Relaxed structures: P-6m2 MoC(11-20) on P42/mnm SnO2(101)

4 cells of MoC(11-20) on 2 of SnO2(101), with [1-101] along [10-1]; the film is strained by −0.2% and −4.0% in the plane and +1.2% along its normal. The learned potential PET-MAD placed the film on the substrate, for up to three pairs of terminations. DFT then relaxed up to 6 Å on each side of the interface, with the rest of the substrate held and the rest of the film rigid, and the same atoms of each slab alone.

The interface (32 C, 32 Mo, 56 O and 28 Sn atoms), relaxed in r2SCAN+rVV10:
148
Lattice="0 5.7317 0 -9.5039 0 0 0 0 43.2" pbc="T T F"
O -8.627 0.989 6.91
O -3.876 0.989 6.91
O -8.009 3.851 6.909
O -3.257 3.851 6.909
Sn -7.309 2.227 7.782
Sn -2.557 2.227 7.782
Sn -9.322 5.092 7.783
Sn -4.57 5.092 7.783
O -6.218 0.513 8.481
O -1.466 0.513 8.481
O -5.663 3.379 8.483
O -0.911 3.379 8.483
O -8.049 2.027 9.664
O -3.297 2.027 9.664
O -8.584 4.892 9.665
O -3.832 4.892 9.665
Sn -7.097 0.357 10.39
Sn -2.345 0.357 10.39
Sn -4.784 3.222 10.39
Sn -0.032 3.222 10.39
O -5.679 1.568 11.211
O -0.927 1.568 11.211
O -6.204 4.433 11.209
O -1.452 4.433 11.209
O -8.052 0.232 12.238
O -3.3 0.232 12.238
O -8.58 3.098 12.238
O -3.828 3.098 12.238
Sn -4.752 1.436 13.05
Sn 0 1.436 13.05
Sn -7.128 4.302 13.05
Sn -2.376 4.302 13.05
O -6.204 2.64 13.862
O -1.452 2.64 13.862
O -5.676 5.506 13.862
O -0.923 5.506 13.862
O -8.58 1.306 14.895
O -3.828 1.306 14.895
O -8.052 4.172 14.895
O -3.3 4.172 14.895
Sn -7.128 2.51 15.707
Sn -2.376 2.51 15.707
Sn -4.752 5.376 15.707
Sn 0 5.376 15.707
O -6.204 0.848 16.519
O -1.452 0.848 16.519
O -5.676 3.714 16.519
O -0.923 3.714 16.519
O -8.052 2.38 17.552
O -3.3 2.38 17.552
O -8.58 5.246 17.552
O -3.828 5.246 17.552
Sn -7.128 0.718 18.364
Sn -2.376 0.718 18.364
Sn -4.752 3.584 18.364
Sn 0 3.584 18.364
O -5.676 1.922 19.176
O -0.923 1.922 19.176
O -6.204 4.788 19.176
O -1.452 4.788 19.176
O -8.061 0.596 20.203
O -3.291 0.573 20.213
O -3.819 3.429 20.22
O -8.631 3.494 20.218
Sn -4.776 1.749 21.021
Sn -0.031 1.822 21.011
Sn -2.353 4.643 21.028
Sn -7.103 4.662 20.986
O -6.276 2.943 21.727
O -5.724 0.132 21.931
O -0.909 0.159 21.892
O -1.458 3.005 21.99
O -3.864 1.611 22.849
O -8.549 1.725 22.792
O -8.019 4.523 22.82
O -3.26 4.633 22.828
Sn -9.336 0.026 23.625
Sn -7.119 2.88 23.62
Sn -2.626 2.906 23.763
Sn -4.725 5.675 23.8
O -5.397 3.768 24.125
O -5.997 1.379 24.681
O -2.136 0.962 24.841
O -1.026 4.35 24.826
Mo -5.039 2.977 26.035
C -4.537 5.094 26.115
Mo -0.291 0.082 26.229
C -2.247 0.8 26.171
Mo -7.487 1.515 26.165
C -7.061 3.538 26.213
Mo -2.633 4.373 26.162
C -9.401 2.106 26.355
C -3.506 2.982 27.539
Mo -6.228 5.073 27.521
C -8.222 0.079 27.619
Mo -3.871 0.825 27.562
C -5.843 1.537 27.562
Mo -1.482 2.251 27.619
Mo -8.62 3.651 27.613
C -1.104 4.385 27.668
Mo -5.058 2.962 29.045
C -4.688 5.119 29.03
Mo -0.306 0.09 29.097
C -2.308 0.819 29.064
Mo -7.424 1.516 29.062
C -9.418 2.245 29.096
C -7.041 3.685 29.054
Mo -2.694 4.396 29.074
C -8.233 0.104 30.54
Mo -3.877 0.813 30.52
C -5.863 1.536 30.534
Mo -1.502 2.244 30.538
C -3.498 2.975 30.526
Mo -8.621 3.674 30.535
Mo -6.245 5.11 30.52
C -1.112 4.398 30.552
Mo -0.312 0.095 32.008
C -2.3 0.824 32.002
Mo -7.44 1.528 32.008
C -9.428 2.257 32.002
Mo -5.064 2.961 32.008
C -7.052 3.69 32.002
Mo -2.688 4.394 32.008
C -4.676 5.123 32.002
C -8.243 0.106 33.466
Mo -3.874 0.818 33.471
C -5.867 1.539 33.466
Mo -1.498 2.251 33.471
C -3.491 2.972 33.466
Mo -8.626 3.684 33.471
C -1.115 4.405 33.466
Mo -6.25 5.117 33.471
Mo -0.303 0.08 34.944
C -2.281 0.816 34.942
Mo -7.431 1.513 34.944
C -9.409 2.249 34.942
Mo -5.056 2.946 34.944
C -7.033 3.682 34.942
Mo -2.679 4.379 34.944
C -4.657 5.115 34.942
C -5.799 1.419 36.227
C -3.423 2.852 36.227
C -1.047 4.285 36.227
C -8.175 5.718 36.227
Mo -3.881 0.876 36.326
Mo -1.505 2.309 36.326
Mo -8.633 3.742 36.326
Mo -6.257 5.175 36.326

The strained slab of P-6m2 MoC(11-20) alone (32 C and 32 Mo atoms), relaxed in r2SCAN+rVV10:
64
Lattice="0 5.7317 0 -9.5039 0 0 0 0 24" pbc="T T F"
Mo -7.283 1.357 6.923
Mo -4.907 2.79 6.923
Mo -2.531 4.223 6.923
Mo -0.155 5.655 6.923
C -2.096 0.465 6.997
C -9.224 1.898 6.997
C -6.848 3.331 6.996
C -4.472 4.764 6.996
Mo -3.721 0.575 8.325
C -5.699 1.3 8.329
Mo -1.345 2.008 8.325
C -3.323 2.733 8.329
Mo -8.473 3.441 8.325
C -0.947 4.165 8.329
Mo -6.097 4.874 8.325
C -8.075 5.598 8.329
C -2.151 0.589 9.799
Mo -7.283 1.298 9.8
C -9.279 2.022 9.799
Mo -4.907 2.731 9.8
C -6.903 3.455 9.799
Mo -2.531 4.164 9.8
C -4.527 4.888 9.799
Mo -0.155 5.597 9.8
Mo -3.724 0.586 11.264
C -5.715 1.31 11.271
Mo -1.348 2.019 11.264
C -3.338 2.743 11.271
Mo -8.476 3.451 11.264
C -0.963 4.176 11.271
Mo -6.1 4.884 11.264
C -8.091 5.609 11.271
C -2.149 0.597 12.735
Mo -7.289 1.301 12.741
C -9.277 2.03 12.735
Mo -4.913 2.734 12.741
C -6.901 3.462 12.735
Mo -2.537 4.167 12.741
C -4.525 4.895 12.735
Mo -0.161 5.6 12.741
Mo -3.723 0.591 14.204
C -5.716 1.312 14.199
Mo -1.347 2.023 14.204
C -3.34 2.745 14.199
Mo -8.475 3.456 14.204
C -0.965 4.178 14.199
Mo -6.099 4.889 14.204
C -8.092 5.61 14.199
C -2.131 0.589 15.676
Mo -7.281 1.286 15.677
C -9.259 2.022 15.676
Mo -4.905 2.719 15.677
C -6.883 3.455 15.676
Mo -2.529 4.152 15.677
C -4.507 4.888 15.676
Mo -0.153 5.585 15.677
C -5.649 1.192 16.961
C -3.273 2.625 16.961
C -0.897 4.058 16.961
C -8.025 5.491 16.961
Mo -3.731 0.649 17.06
Mo -1.355 2.082 17.06
Mo -8.482 3.515 17.06
Mo -6.106 4.948 17.06
